Relaxed structures: F-43m GaAs(110) on Fd-3m Si(100)

4 cells of GaAs(110) on 6 of Si(100), with [001] along [001]; the film is strained by +2.0% and −3.9% in the plane and +1.2% along its normal. The learned potential PET-MAD placed the film on the substrate, for up to three pairs of terminations. DFT then relaxed up to 6 Å on each side of the interface, with the rest of the substrate held and the rest of the film rigid, and the same atoms of each slab alone.

The interface (48 As, 48 Ga, 12 H and 102 Si atoms), relaxed in r2SCAN+rVV10:
210
Lattice="3.8403 3.8403 0 -11.5209 11.5209 0 0 0 61.44" pbc="T T F"
H -1.918 5.5 6.968
H 1.923 5.5 6.968
H -5.758 9.34 6.968
H -1.918 9.34 6.968
H -9.598 13.18 6.968
H -5.758 13.18 6.968
H -1.926 3.691 8.118
H 1.915 3.691 8.118
H -5.766 7.531 8.118
H -1.926 7.531 8.118
H -9.606 11.371 8.118
H -5.766 11.371 8.118
Si -1.92 2.223 8.342
Si 1.92 2.223 8.342
Si -5.761 6.063 8.342
Si -1.92 6.063 8.342
Si -9.601 9.904 8.342
Si -5.761 9.904 8.342
Si -0.001 1.895 9.633
Si -3.842 5.736 9.633
Si -0.001 5.736 9.633
Si -7.682 9.576 9.633
Si -3.842 9.576 9.633
Si -7.682 13.416 9.633
Si 0 3.818 10.99
Si -3.84 7.658 10.99
Si 0 7.658 10.99
Si -7.68 11.498 10.99
Si -3.84 11.498 10.99
Si -7.68 15.339 10.99
Si -1.92 3.842 12.346
Si 1.92 3.842 12.346
Si -5.761 7.683 12.346
Si -1.92 7.683 12.346
Si -9.601 11.523 12.346
Si -5.761 11.523 12.346
Si -1.92 1.92 13.7
Si 1.92 1.92 13.7
Si -5.76 5.76 13.7
Si -1.92 5.76 13.7
Si -9.601 9.601 13.7
Si -5.76 9.601 13.7
Si 0 1.92 15.058
Si -3.84 5.76 15.058
Si 0 5.76 15.058
Si -7.681 9.601 15.058
Si -3.84 9.601 15.058
Si -7.681 13.441 15.058
Si 0 0 16.416
Si -3.84 3.84 16.416
Si 0 3.84 16.416
Si -7.681 7.681 16.416
Si -3.84 7.681 16.416
Si -7.681 11.521 16.416
Si -1.92 3.84 17.774
Si 1.92 3.84 17.774
Si -5.76 7.681 17.774
Si -1.92 7.681 17.774
Si -9.601 11.521 17.774
Si -5.76 11.521 17.774
Si -1.92 1.92 19.131
Si 1.92 1.92 19.131
Si -5.76 5.76 19.131
Si -1.92 5.76 19.131
Si -9.601 9.601 19.131
Si -5.76 9.601 19.131
Si 0 1.92 20.489
Si -3.84 5.76 20.489
Si 0 5.76 20.489
Si -7.681 9.601 20.489
Si -3.84 9.601 20.489
Si -7.681 13.441 20.489
Si 0 0 21.847
Si -3.84 3.84 21.847
Si 0 3.84 21.847
Si -7.681 7.681 21.847
Si -3.84 7.681 21.847
Si -7.681 11.521 21.847
Si -1.92 3.84 23.205
Si 1.92 3.84 23.205
Si -5.76 7.681 23.205
Si -1.92 7.681 23.205
Si -9.601 11.521 23.205
Si -5.76 11.521 23.205
Si -1.92 1.92 24.562
Si 1.92 1.92 24.562
Si -5.76 5.76 24.562
Si -1.92 5.76 24.562
Si -9.601 9.601 24.562
Si -5.76 9.601 24.562
Si 0 5.771 25.838
Si -7.677 13.438 25.838
Si 0 1.923 25.927
Si -3.84 9.585 25.942
Si -3.846 5.801 26.001
Si -7.684 9.552 25.995
Si 0.006 3.911 27.205
Si 0.02 7.611 27.232
Si -7.716 11.587 27.216
Si -7.689 15.298 27.209
Si -3.866 7.763 27.435
Si -3.814 11.415 27.415
Si 1.921 3.855 28.542
Si -1.885 3.787 28.571
Si -5.864 11.515 28.629
Si -9.633 11.571 28.572
Si -1.822 7.688 28.66
Si -5.769 7.639 28.98
Si -1.23 1.897 29.814
Si 1.212 1.964 29.802
Si -2.35 5.688 29.839
Si -9.217 9.66 29.842
Si -6.766 9.714 29.988
Si -4.805 5.628 30.051
Ga 1.561 5.063 31.846
As -0.929 5.71 31.841
Ga -6.84 13.449 31.803
As 2.188 2.558 31.891
As -3.841 8.155 31.861
Ga -1.414 8.179 32.06
As -6.544 10.953 32.053
Ga -4.267 10.363 32.529
Ga 1.104 1.565 33.883
As -1.315 2.125 33.918
Ga -1.776 4.564 33.881
As -9.995 10.645 33.943
Ga -4.575 7.389 34.046
As -4.162 5.008 34.094
Ga -7.624 10.156 34.082
As -6.99 7.82 34.158
As 2.022 2.546 35.967
Ga 1.598 4.982 35.98
As -0.811 5.424 35.984
As -6.598 11.2 36.03
Ga -7.101 13.599 36.019
Ga -1.278 7.816 36.053
As -3.665 8.326 36.077
Ga -4.213 10.679 36.1
Ga 1.098 1.596 38.047
As -1.298 2.079 38.047
Ga -1.782 4.476 38.047
As -4.178 4.959 38.047
Ga -4.663 7.356 38.047
As -7.059 7.839 38.047
Ga -7.543 10.236 38.047
As -9.939 10.719 38.047
As 2.062 2.559 40.069
Ga 1.578 4.956 40.07
As -0.818 5.439 40.069
Ga -1.302 7.836 40.07
As -3.698 8.319 40.069
Ga -4.183 10.716 40.07
As -6.579 11.2 40.069
Ga -7.063 13.597 40.07
Ga 1.098 1.596 42.092
As -1.298 2.079 42.092
Ga -1.782 4.476 42.092
As -4.178 4.959 42.092
Ga -4.663 7.356 42.092
As -7.059 7.839 42.092
Ga -7.543 10.236 42.092
As -9.939 10.719 42.092
As 2.062 2.559 44.114
Ga 1.578 4.956 44.114
As -0.818 5.439 44.114
Ga -1.302 7.836 44.114
As -3.698 8.319 44.114
Ga -4.183 10.716 44.114
As -6.579 11.2 44.114
Ga -7.063 13.597 44.114
Ga 1.098 1.596 46.137
As -1.298 2.079 46.136
Ga -1.782 4.476 46.137
As -4.178 4.959 46.136
Ga -4.663 7.356 46.137
As -7.059 7.839 46.136
Ga -7.543 10.236 46.137
As -9.939 10.719 46.136
As 2.062 2.559 48.159
Ga 1.578 4.956 48.159
As -0.818 5.439 48.159
Ga -1.302 7.836 48.159
As -3.698 8.319 48.159
Ga -4.183 10.716 48.159
As -6.579 11.2 48.159
Ga -7.063 13.597 48.159
Ga 1.088 1.583 50.161
As -1.316 2.059 50.198
Ga -1.792 4.463 50.161
As -4.196 4.939 50.198
Ga -4.672 7.343 50.161
As -7.076 7.82 50.198
Ga -7.553 10.224 50.161
As -9.956 10.7 50.198
As 2.064 2.554 52.181
As -0.816 5.435 52.181
As -3.696 8.315 52.181
As -6.576 11.195 52.181
Ga 1.59 4.96 52.288
Ga -1.29 7.84 52.288
Ga -4.171 10.72 52.288
Ga -7.051 13.6 52.288
Ga 0.808 1.305 53.821
Ga -2.072 4.186 53.821
Ga -4.952 7.066 53.821
Ga -7.833 9.946 53.821
As -1.452 1.924 54.478
As -4.332 4.804 54.478
As -7.213 7.685 54.478
As -10.093 10.565 54.478

The strained slab of F-43m GaAs(110) alone (48 As and 48 Ga atoms), relaxed in r2SCAN+rVV10:
96
Lattice="3.8403 3.8403 0 -11.5209 11.5209 0 0 0 35.84" pbc="T T F"
As 1.911 2.408 6.544
As -0.97 5.289 6.545
As -3.851 8.169 6.543
As -6.73 11.048 6.543
Ga 1.287 4.665 7.212
Ga -1.594 7.545 7.212
Ga -4.474 10.425 7.212
Ga -7.353 13.305 7.211
Ga 1.109 1.605 8.735
Ga -1.771 4.485 8.735
Ga -4.651 7.366 8.735
Ga -7.531 10.246 8.734
As -1.298 2.078 8.844
As -4.178 4.958 8.844
As -7.059 7.838 8.844
As -9.939 10.719 8.844
As 2.044 2.54 10.82
As -0.836 5.42 10.82
As -3.717 8.3 10.819
As -6.597 11.181 10.819
Ga 1.565 4.942 10.866
Ga -1.315 7.822 10.866
Ga -4.195 10.702 10.866
Ga -7.075 13.582 10.866
Ga 1.096 1.593 12.864
As -1.3 2.076 12.864
Ga -1.784 4.473 12.864
As -4.181 4.957 12.864
Ga -4.665 7.354 12.864
As -7.061 7.837 12.864
Ga -7.545 10.234 12.864
As -9.941 10.717 12.864
As 2.06 2.556 14.887
Ga 1.576 4.953 14.887
As -0.82 5.436 14.887
Ga -1.304 7.834 14.887
As -3.7 8.317 14.887
Ga -4.185 10.714 14.887
As -6.581 11.197 14.887
Ga -7.065 13.594 14.887
Ga 1.096 1.593 16.909
As -1.3 2.076 16.909
Ga -1.784 4.473 16.909
As -4.181 4.957 16.909
Ga -4.665 7.354 16.909
As -7.061 7.837 16.909
Ga -7.545 10.234 16.909
As -9.941 10.717 16.909
As 2.06 2.556 18.931
Ga 1.576 4.953 18.931
As -0.82 5.436 18.931
Ga -1.304 7.834 18.931
As -3.7 8.317 18.931
Ga -4.185 10.714 18.931
As -6.581 11.197 18.931
Ga -7.065 13.594 18.931
Ga 1.096 1.593 20.954
As -1.3 2.076 20.954
Ga -1.784 4.473 20.954
As -4.181 4.957 20.954
Ga -4.665 7.354 20.954
As -7.061 7.837 20.954
Ga -7.545 10.234 20.954
As -9.941 10.717 20.954
As 2.06 2.556 22.976
Ga 1.576 4.953 22.976
As -0.82 5.436 22.976
Ga -1.304 7.834 22.976
As -3.7 8.317 22.976
Ga -4.185 10.714 22.976
As -6.581 11.197 22.976
Ga -7.065 13.594 22.976
Ga 1.086 1.581 24.978
As -1.318 2.057 25.015
Ga -1.794 4.461 24.978
As -4.198 4.937 25.015
Ga -4.674 7.341 24.978
As -7.078 7.817 25.015
Ga -7.555 10.221 24.978
As -9.958 10.697 25.015
As 2.062 2.552 26.998
As -0.818 5.432 26.998
As -3.698 8.312 26.998
As -6.578 11.193 26.998
Ga 1.588 4.957 27.105
Ga -1.292 7.837 27.105
Ga -4.173 10.717 27.105
Ga -7.053 13.598 27.105
Ga 0.806 1.303 28.638
Ga -2.074 4.183 28.638
Ga -4.954 7.063 28.638
Ga -7.835 9.944 28.638
As -1.454 1.922 29.295
As -4.334 4.802 29.295
As -7.215 7.682 29.295
As -10.095 10.562 29.295
